Relaxed crystal structures

Mg2Cu2ZnSi (Cmcm), relaxed in r2SCAN:
{"group": "Cmcm", "cell": {"a": 5.033, "b": 8.667, "c": 7.985}, "sites": [["Mg", "8f", 0, 0.3357, 0.0635], ["Si", "4a", 0, 0, 0], ["Zn", "4c", 0, 0.8229, 0.25], ["Cu", "8g", 0.7498, 0.08, 0.25]]}

Mg2Cu2BeSi (Cmcm), relaxed in r2SCAN:
{"group": "Cmcm", "cell": {"a": 4.965, "b": 8.307, "c": 7.801}, "sites": [["Mg", "8f", 0, 0.3342, 0.0636], ["Si", "4a", 0, 0, 0], ["Be", "4c", 0, 0.834, 0.25], ["Cu", "8g", 0.7467, 0.0877, 0.25]]}

Mg2Cu2BeSi (Ama2), relaxed in r2SCAN:
{"group": "Ama2", "cell": {"a": 7.784, "b": 8.544, "c": 4.843}, "sites": [["Mg", "8c", 0.0635, 0.3329, 0], ["Si", "4a", 0, 0, 0.9939], ["Be", "4b", 0.25, 0.083, 0.7499], ["Cu", "4b", 0.25, 0.0824, 0.257], ["Cu", "4b", 0.25, 0.8292, 0.0046]]}

Mg6Cu7Al3Si2 (C2/m), relaxed in r2SCAN:
{"group": "C2/m", "cell": {"a": 8.679, "b": 5.064, "c": 12.43, "beta": 103.02}, "sites": [["Mg", "4i", 0.6799, 0, 0.0476], ["Mg", "4i", 0.7687, 0, 0.299], ["Mg", "4i", 0.4652, 0, 0.3808], ["Al", "2a", 0, 0, 0], ["Al", "4i", 0.2367, 0, 0.1726], ["Si", "4i", 0.1121, 0, 0.3418], ["Cu", "8j", 0.9801, 0.2509, 0.1741], ["Cu", "2c", 0, 0, 0.5], ["Cu", "4f", 0.25, 0.25, 0.5]]}

Mg2Cu2ZnSi (Ama2), relaxed in r2SCAN:
{"group": "Ama2", "cell": {"a": 7.983, "b": 8.698, "c": 5.014}, "sites": [["Mg", "8c", 0.0636, 0.3318, 0], ["Si", "4a", 0, 0, 0.0151], ["Zn", "4b", 0.25, 0.0869, 0.7401], ["Cu", "4b", 0.25, 0.0857, 0.2504], ["Cu", "4b", 0.25, 0.8343, 0.9981]]}

Mg2Cu2ZnSi (C2/m), relaxed in r2SCAN:
{"group": "C2/m", "cell": {"a": 8.685, "b": 5.04, "c": 4.995, "beta": 127.06}, "sites": [["Mg", "4i", 0.3778, 0, 0.1251], ["Si", "2a", 0, 0, 0], ["Zn", "2c", 0, 0, 0.5], ["Cu", "4f", 0.25, 0.25, 0.5]]}
